Relaxed structures: amorphous Hf45Ba22Ti20Zr13 oxide

A learned potential made each cell by melting and quenching, and DFT then relaxed it at 0 K.

A cell of the glass, with its volume free (Ba8Hf16O64Ti7Zr5), relaxed in r2SCAN+rVV10:
100
Lattice="11.1855 0 0 0 11.1855 0 0 0 11.1855" pbc="T T T"
O 5.219 4.818 0.116
O 8.776 11.042 0.16
O 7.727 3.68 0.322
Ti 2.739 2.013 0.474
O 2.465 8.988 0.512
O 0.929 2.362 0.555
Zr 5.664 6.76 0.745
O 11.093 8.032 1.099
Hf 6.056 3.059 1.249
O 1.157 5.454 1.23
Hf 6.986 10.693 1.294
O 3.69 6.929 1.371
O 4.907 0.118 1.464
O 5.752 8.881 1.454
Ba 9.647 2.097 1.562
O 7.197 1.476 1.661
O 3.904 2.774 1.834
Hf 1.744 7.372 1.784
Zr 3.871 9.543 1.934
O 2.456 0.585 1.959
Ba 9.011 5.689 2.047
O 8.196 8.959 1.979
Hf 10.085 9.286 2.249
O 10.749 11.078 2.173
O 6.803 6.69 2.363
Ti 3.909 1.18 2.92
O 6.243 4.163 2.905
O 2.287 8.927 3.123
Hf 6.701 8.392 3.467
O 7.1 10.543 3.454
O 5.623 1.731 3.721
Ba 2.714 4.358 3.669
O 4.702 8.227 3.654
O 1.553 6.72 3.85
O 0.358 3.196 3.877
O 8.799 3.283 3.88
O 4.277 10.734 3.888
O 10.47 8.871 4.117
Ba 1.03 0.16 4.278
O 3.072 1.836 4.467
Hf 6.872 3.196 4.481
Ti 5.89 0.134 4.661
O 10.018 5.718 4.846
O 7.852 7.494 4.803
Zr 3.172 7.851 4.822
Ti 10.28 3.458 5.01
O 4.068 6.05 5.326
Hf 0.085 7.316 5.283
O 6.273 9.538 5.472
O 7.285 1.499 5.739
O 1.537 8.981 5.789
O 7.249 4.607 5.942
O 10.302 1.74 5.969
Ba 8.892 10.193 5.989
O 5.211 3.264 6.057
Zr 8.467 6.286 6.224
O 5.013 0.329 6.394
Hf 3.503 1.894 6.452
O 2.397 3.512 6.484
Hf 5.238 5.316 6.723
O 1.177 6.378 6.702
O 9.866 7.801 6.669
O 3.88 8.635 6.658
O 2.142 0.432 6.822
O 10.55 4.118 6.819
Ti 5.377 9.75 7.064
O 6.425 6.862 7.238
Ti 2.375 9.867 7.276
Hf 6.667 2.423 7.493
Zr 1.194 4.587 7.587
Ti 10.193 2.198 7.807
O 6.902 9.466 8.056
O 3.902 5.216 8.225
O 4.529 2.165 8.308
O 8.563 2.966 8.325
O 9.661 0.446 8.435
O 8.61 6.086 8.374
O 4.07 10.257 8.479
O 6.357 4.182 8.625
O 1.36 9.348 8.613
O 6.736 0.868 8.66
O 0.369 2.888 8.829
Ba 10.734 7.445 9.149
Hf 7.193 7.55 9.063
O 1.278 5.55 9.397
Ba 3.142 7.53 9.465
Hf 8.127 10.713 9.503
O 8.705 8.793 9.622
Hf 4.885 0.498 9.723
Hf 4.548 3.896 9.652
Hf 8.228 4.564 9.787
O 5.49 7.668 10.07
O 2.961 0.706 10.438
O 2.755 3.564 10.503
O 6.315 10.531 10.553
O 10.04 4.641 10.687
O 7.546 6.289 10.721
O 5.142 2.23 10.77
Ba 0.687 10.791 10.78
Hf 0.818 4.266 10.865

A cell of the glass, with its volume free (Ba8Hf16O64Ti7Zr5), relaxed in r2SCAN+rVV10:
100
Lattice="11.1968 0 0 0 11.1968 0 0 0 11.1968" pbc="T T T"
O 4.429 5.003 0.197
O 9.611 3.826 0.297
Ti 8.504 0.398 0.538
Hf 11.096 5.467 0.731
Hf 0.28 0.006 1.028
O 7.781 1.949 1.075
O 5.786 6.936 1.178
O 4.891 9.322 1.166
Ba 2.769 3.062 1.251
O 4.181 0.781 1.374
Hf 3.57 6.555 1.415
O 10.823 1.947 1.504
O 1.812 5.665 1.455
O 10.95 7.435 1.609
O 9.621 10.509 1.636
O 5.315 2.994 1.848
Ti 3.485 10.473 1.751
Zr 5.979 4.757 1.908
Hf 9.215 3.026 2.234
O 8.036 7.675 2.201
Ti 6.368 8.485 2.295
O 9.991 5.066 2.377
O 1.475 10.444 2.43
O 2.799 8.047 2.705
O 4.306 5.419 2.894
O 7.105 10.148 2.937
O 7.556 4.115 3.16
Hf 0.813 8.397 3.227
Hf 9.544 6.831 3.289
O 8.701 1.27 3.45
O 2.312 2.114 3.502
Hf 8.96 10.465 3.64
Ba 5.747 1.357 3.683
O 10.063 8.811 3.731
O 3.741 10.616 3.69
O 5.563 8.063 3.868
O 10.913 0.345 4.133
O 9.976 3.301 4.185
O 0.272 6.766 4.197
Zr 1.814 0.59 4.469
Hf 3.73 8.697 4.454
Ba 2.043 4.85 4.692
O 8.546 6.331 4.942
O 1.609 9.342 4.921
Ti 9.965 1.68 5.014
Hf 8.161 4.327 5.138
O 7.896 2.313 5.611
O 3.143 7.246 5.742
O 9.063 10.511 5.745
O 0.662 2.064 5.842
O 3.18 0.904 6.035
O 6.46 4.707 6.079
O 3.691 3.577 6.246
O 3.897 9.517 6.321
O 9.618 4.289 6.61
Ba 5.952 7.242 6.563
Hf 1.967 8.688 6.902
O 9.723 1.495 6.987
O 5.808 1.621 7.144
O 6.285 9.931 7.079
Ba 9.86 6.873 7.23
Hf 4.574 11.12 7.316
Ti 7.686 1.935 7.428
Hf 2.447 2.316 7.407
Ti 10.843 3.114 7.377
O 1.194 4.052 7.401
Ti 9.693 10.712 7.399
Zr 5.196 3.823 7.485
O 1.015 7.191 7.583
O 0.367 10.248 7.613
O 8.966 9.209 8.288
O 8.084 0.418 8.365
O 3.054 0.658 8.509
O 4.971 5.626 8.473
O 0.7 1.759 8.63
O 7.192 3.297 8.6
O 2.734 9.266 8.743
O 3.758 3.135 8.793
Zr 7.053 9.854 8.879
O 9.908 3.377 8.986
Ba 2.353 5.582 9.142
O 7.61 6.256 9.092
O 5.189 10.766 9.307
Hf 1.462 10.933 9.38
O 5.969 8.245 9.637
Zr 8.526 4.67 9.86
O 10.131 6.069 10.253
Hf 5.751 6.257 10.253
Hf 4.159 9.213 10.272
Hf 11.004 2.5 10.484
O 9.772 0.812 10.558
Ba 5.561 1.948 10.63
O 3.72 7.3 10.648
O 0.199 9.95 10.66
O 0.96 4.088 10.805
O 7.406 10.476 10.891
O 1.358 1.169 10.962
Ba 9.378 8.404 10.972
O 6.986 4.781 11.191
O 2.715 10.229 11.188

A cell of the glass, with its volume free (Ba8Hf17O66Ti8Zr4), relaxed in r2SCAN+rVV10:
103
Lattice="11.395 0 0 0 11.395 0 0 0 11.395" pbc="T T T"
Zr 1.066 1.405 0.184
O 7.794 3.001 0.249
O 6.569 6.142 0.209
O 10.966 0.004 0.268
O 2.046 8.873 0.352
Ba 4.258 10.913 0.522
O 9.213 5.376 0.691
O 10.406 2.487 0.815
Hf 3.7 3.26 0.885
Hf 4.589 6.362 0.9
O 5.452 1.921 1.19
Ba 7.006 8.752 1.15
O 8.389 11.032 1.338
Zr 7.264 4.719 1.461
O 2.573 1.631 1.733
O 5.232 4.47 1.703
O 0.409 6.885 1.81
O 9.396 8.429 1.918
O 2.935 6.661 2.122
Hf 1.525 8.509 2.194
Hf 9.903 6.522 2.256
O 2.58 4.118 2.457
O 5.358 7.351 2.54
O 0.231 9.924 2.71
O 11.078 4.708 2.775
O 5.448 10.551 2.772
Hf 10.235 2.734 2.91
O 7.918 5.977 2.93
O 8.34 3.493 2.955
Hf 9.62 10.223 3.018
Ti 1.442 5.5 3.134
O 3.102 9.291 3.204
O 9.694 0.842 3.276
Ba 6.873 1.279 3.331
Zr 2.467 2.487 3.724
O 0.502 2.087 3.933
Hf 3.929 7.42 3.885
Ti 4.371 10.389 4.125
O 3.219 0.459 4.236
O 1.764 7.1 4.179
O 7.858 10.338 4.224
O 9.905 6.626 4.341
O 4.312 2.772 4.621
Hf 8.64 4.958 4.597
O 1.564 4.414 4.723
O 9.934 3.49 4.929
O 10.204 9.368 4.918
O 4.204 5.83 4.993
Ba 0.798 10.956 5.166
O 4.558 8.828 5.328
O 6.998 4.226 5.406
O 5.541 11.309 5.491
Hf 5.099 4.26 5.738
O 2.054 2.084 5.945
Hf 0.309 3.172 5.891
Ti 7.191 10.18 5.9
Hf 9.625 7.814 5.953
Zr 3.922 1.176 6.203
O 7.812 8.438 6.249
O 8.965 5.73 6.56
O 3.018 10.67 6.782
Ba 2.243 6.212 6.871
O 10.496 2.009 7.046
O 5.31 2.502 6.971
O 0.057 4.748 7.105
O 8.089 11.245 7.083
Ti 4.33 9.429 7.418
Ba 7.948 2.775 7.491
O 4.729 4.922 7.587
O 6.106 9.731 7.696
O 0.288 11.109 7.684
O 10.521 7.413 7.791
Ti 10.166 5.622 8.029
O 3.914 7.811 8.051
O 3.411 1.404 8.187
Ti 10.669 0.947 8.509
Hf 4.303 3.183 8.685
O 2.432 4.07 8.654
Hf 2.088 11.26 8.756
Ba 6.444 6.675 8.983
Hf 7.542 10.492 8.986
O 8.769 4.937 9.121
O 1.423 9.357 9.104
O 3.897 10.108 9.171
O 0.713 1.491 9.448
O 6.237 3.317 9.445
O 9.435 11.087 9.531
O 9.453 2.202 9.691
O 1.896 6.619 9.702
O 11.246 4.89 9.833
Hf 2.901 8.325 9.94
O 7.823 8.829 9.891
Ti 1.798 4.816 10.115
O 6.904 0.499 10.337
Ba 10.743 8.858 10.407
O 4.276 2.308 10.544
Hf 9.688 3.986 10.668
O 2.269 0.121 10.768
Ti 6.239 2.169 10.897
O 4.617 7.937 11.033
O 3.589 4.993 11.077
O 1.7 3.352 11.344
Hf 9.22 0.82 11.368

A cell of the glass, with its volume free (Ba8Hf16O64Ti7Zr5), relaxed in r2SCAN+rVV10:
100
Lattice="11.1303 0 0 0 11.1303 0 0 0 11.1303" pbc="T T T"
Ba 4.817 3.963 0.246
O 2.14 4.51 0.168
Zr 9.941 7.605 0.222
O 4.063 1.183 0.381
O 7.006 2.15 0.394
O 3.929 6.395 0.665
O 4.88 9.582 0.672
O 7.65 10.117 0.75
O 10.872 5.774 0.751
O 0.592 8.26 0.848
Zr 5.738 0.407 0.916
Ba 9.777 0.49 0.852
Zr 1.925 6.618 0.899
O 1.103 0.013 1.256
Ba 1.913 2.279 1.527
O 9.131 3.682 1.54
O 2.783 8.475 1.631
O 8.697 7.39 1.696
O 5.931 7.666 1.906
Hf 7.466 2.839 2.286
O 6.61 4.714 2.302
Hf 7.55 8.908 2.301
O 5.491 2.047 2.476
Ti 4.335 9.021 2.503
Hf 1.159 9.61 2.453
O 10.244 9.656 2.613
O 8.04 0.994 2.825
O 1.774 6.337 2.943
O 5.92 10.283 2.863
O 3.993 4.484 2.978
O 3.17 10.296 3.183
Hf 5.601 6.066 3.309
Ba 9.913 5.887 3.5
O 0.719 4.009 3.562
Ti 2.309 4.818 3.742
O 4.19 7.652 3.842
O 2.865 2.272 3.961
O 8.198 9.622 4.013
O 0.788 0.043 4.137
Hf 4.805 2.857 4.225
O 7.14 7.094 4.203
O 0.866 8.544 4.288
Hf 6.926 0.22 4.417
O 6.892 2.508 4.604
Hf 10.199 9.903 4.635
Hf 2.86 0.393 4.761
O 4.893 0.808 4.986
O 5.685 4.8 4.968
Ba 10.965 2.334 5.13
Hf 2.488 7.77 5.175
O 2.895 5.509 5.315
O 8.869 0.418 5.397
O 9.518 8.151 5.487
O 8.816 4.21 5.62
Ti 7.641 8.185 5.597
O 6.519 9.664 5.656
O 2.739 9.724 5.968
Ti 7.315 3.578 6.134
O 4.237 3.195 6.319
O 2.06 1.295 6.448
Hf 4.519 5.229 6.672
O 1.407 7.163 6.713
O 10.78 10.438 6.738
O 4.144 7.251 6.789
O 7.557 7.235 7.22
O 7.58 2.032 7.325
Hf 9.131 0.501 7.426
O 6.437 4.763 7.442
Hf 1.548 10.681 7.476
O 10.404 2.121 7.598
Ba 5.345 9.662 7.77
Zr 3.619 2.103 7.939
Ba 10.315 7.921 7.879
O 8.145 9.946 7.969
O 3.453 0.176 8.289
O 3.226 5.174 8.324
Zr 2.677 7.336 8.317
O 1.583 9.03 8.565
Hf 7.427 5.929 8.858
O 5.223 2.572 9.024
O 0.756 0.491 9.144
Ti 0.257 2.218 9.109
O 2.101 2.819 9.065
O 0.032 4.378 9.171
Hf 7.146 2.071 9.429
O 8.792 0.823 9.471
O 4.048 8.209 9.527
Ti 1.768 4.719 9.553
O 8.079 3.971 9.66
O 6.947 8.32 9.844
Ti 7.873 9.93 9.835
O 6.364 0.115 9.914
O 9.187 6.306 9.875
O 1.533 6.587 9.858
O 5.953 5.921 10.082
O 9.597 9.263 10.231
Ba 2.667 10.287 10.607
O 10.78 2.565 10.818
Hf 9.782 4.361 10.852
Hf 5.286 7.645 10.958

A cell of the glass, with its volume free (Ba8Hf16O64Ti7Zr5), relaxed in r2SCAN+rVV10:
100
Lattice="11.0138 0 0 0 11.0138 0 0 0 11.0138" pbc="T T T"
O 9.708 3.29 0.01
Zr 8.844 9.493 0.138
Zr 4.955 9.254 0.185
O 6.659 4.455 0.293
O 4.69 2.864 0.645
Ti 6.039 1.143 0.783
O 10.869 9.898 0.787
O 6.668 10.439 0.774
Hf 7.247 6.399 0.872
O 1.63 7.628 1.097
Hf 3.094 1.442 1.283
O 1.323 3.999 1.325
Hf 9.366 1.71 1.362
Ba 3.48 5.972 1.419
Ba 10.679 6.134 1.367
O 0.494 1.597 1.459
O 8.328 8.029 1.459
O 7.374 2.133 1.71
O 2.398 10.59 1.793
O 4.333 8.674 1.874
O 4.891 0.976 2.303
O 8.369 5.223 2.28
Hf 6.49 3.931 2.438
O 9.395 0.027 2.54
O 5.949 5.966 2.457
Hf 0.462 10.757 2.514
O 2.768 2.392 3.007
O 9.822 2.814 3.063
Hf 0.876 3.065 3.152
O 4.908 3.585 3.524
Hf 3.336 9.221 3.549
O 0.217 4.922 3.69
O 2.884 7.327 3.868
Ba 7.47 8.274 3.912
Hf 9.208 4.549 3.976
O 1.193 9.61 4.043
O 0.594 1.122 4.069
Ti 4.447 1.778 4.059
O 7.456 3.538 4.149
O 5.173 9.154 4.407
O 3.331 0.28 4.456
Ba 8.715 1.024 4.87
O 9.136 6.406 4.943
O 5.856 0.877 4.991
Ba 4.55 5.908 5.022
Ba 0.665 7.315 5.234
Hf 1.598 0.107 5.542
O 3.963 2.604 5.683
O 8.908 9.516 5.696
O 1.179 3.279 5.797
O 9.312 3.945 5.958
O 3.165 9.479 5.983
Hf 5.211 10.257 6.096
O 6.936 5.64 6.404
O 10.774 1.229 6.59
Ba 6.378 2.994 6.642
Ti 8.652 5.761 6.615
O 6.468 8.706 6.657
Ti 2.668 3.103 6.827
O 3.329 4.803 7.005
O 0.874 9.797 6.966
O 7.061 0.089 7.245
O 2.295 1.139 7.279
Zr 10.671 3.213 7.341
O 0.406 5.828 7.344
Ti 8.149 9.296 7.255
O 3.343 7.211 7.534
O 8.866 7.412 7.63
Hf 2.635 9.027 7.915
O 4.313 10.382 8.05
Ti 0.147 0.254 8.151
O 8.552 2.431 8.311
O 9.296 4.809 8.295
O 9.532 10.529 8.271
O 1.494 3.652 8.43
Hf 2.19 5.718 8.447
Ba 5.76 6.913 8.456
O 4.293 2.564 8.594
O 6.345 4.37 8.84
O 1.243 7.667 8.944
Hf 7.869 0.659 9.026
Zr 10.286 6.6 9.006
Hf 3.332 0.858 9.072
O 10.985 1.858 9.089
O 1.649 10.546 9.296
O 7.637 9.508 9.454
Hf 8.118 3.941 9.8
O 3.755 5.071 9.844
Ti 4.98 3.692 9.952
O 0.613 5.323 10.046
O 3.381 8.758 10.016
O 6.643 1.92 10.09
O 10.196 8.162 10.296
O 8.64 5.921 10.402
O 2.349 2.002 10.501
Hf 0.754 3.272 10.491
Zr 1.262 8.861 10.722
O 4.377 0.321 10.821
O 8.946 0.527 10.79
O 5.879 7.462 10.909

A cell of the glass, with its volume free (Ba8Hf17O64Ti7Zr4), relaxed in r2SCAN+rVV10:
100
Lattice="11.2748 0 0 0 11.2748 0 0 0 11.2748" pbc="T T T"
O 3.135 3.681 0.05
O 6.651 5.215 0.103
O 10.077 4.932 0.3
O 9.198 7.849 0.288
Ti 4.845 4.409 0.445
Ba 10.045 2.158 0.508
Hf 8.492 6.103 0.627
O 9.965 10.58 0.719
Hf 2.303 1.769 0.766
O 3.263 8.752 0.973
O 4.164 5.988 1.148
Ba 1.21 6.204 1.08
Ti 4.747 7.733 1.074
O 1.576 11.115 1.289
Ba 7.496 10.001 1.463
O 5.292 3.243 1.626
O 1.014 2.671 2.021
O 11.125 8.148 2.325
Zr 11.05 10.132 2.436
O 7.884 6.012 2.532
O 5.514 8.428 2.547
O 3.352 1.547 2.755
O 9.18 3.268 2.773
O 6.205 0.545 3.103
Ba 3.682 10.168 3.265
O 9.336 10.262 3.327
Zr 5.306 2.194 3.353
O 10.323 5.734 3.47
O 1.857 6.473 3.547
Ti 8.779 4.753 3.589
O 0.505 0.507 3.821
Hf 1.663 2.206 3.838
O 6.708 3.645 3.99
Hf 11.264 7.314 4.165
O 1.015 9.293 4.228
Ba 9.222 1.224 4.464
O 3.213 3.444 4.722
O 0.63 3.709 4.715
Ba 6.825 8.105 4.774
Hf 2.237 5.279 5.003
O 9.742 7.963 5.438
Ti 1.078 10.678 5.397
O 5.218 1.853 5.487
O 8.853 4.652 5.622
O 2.153 1.102 5.689
O 5.146 10.091 5.686
Hf 6.635 3.708 5.93
O 0.615 6.106 5.853
O 3.436 6.365 6.099
O 6.522 5.821 6.153
O 7.922 10.49 6.223
O 7.645 1.958 6.279
O 10.826 10.723 6.313
Hf 10.977 4.183 6.433
Hf 6.273 0.325 6.524
O 2.261 9.757 6.522
Hf 3.499 2.396 6.595
O 10.199 2.366 6.744
Hf 9.436 9.3 6.82
O 4.867 3.91 6.969
O 1.603 3.766 7.293
Zr 8.246 5.968 7.432
Hf 4.016 9.786 7.442
Hf 4.733 5.893 7.52
O 7.897 7.962 7.513
O 4.35 0.579 7.59
O 10.242 5.582 7.792
O 4.882 7.966 7.789
O 7.565 4.023 7.876
Hf 8.683 2.271 8.133
Ba 1.389 7.424 8.143
Ba 0.683 1.003 8.297
O 6.681 1.315 8.391
O 6.083 10.154 8.386
O 10.419 8.781 8.453
O 3.27 2.404 8.649
O 6.39 6.136 8.771
O 9.139 0.522 9.019
O 3.45 5.477 8.991
O 10.361 3.231 9.086
Hf 6.517 8.213 9.071
O 3.075 9.549 9.189
Hf 2.214 3.949 9.446
Ti 7.439 11.108 9.457
Zr 4.872 1.416 9.59
Ti 10.316 4.906 9.67
O 8.59 5.767 9.663
Ti 7.012 4.327 9.775
O 0.807 5.387 9.793
O 8.074 9.432 9.873
O 5.401 3.385 10.03
O 8.095 2.986 10.135
O 0.487 10.684 10.062
Hf 10.301 9.261 10.438
O 1.178 2.373 10.496
O 6.453 0.422 10.811
O 3.535 0.562 10.827
O 0.807 8.313 10.819
Hf 2.122 9.912 10.898
O 5.896 8.112 10.982
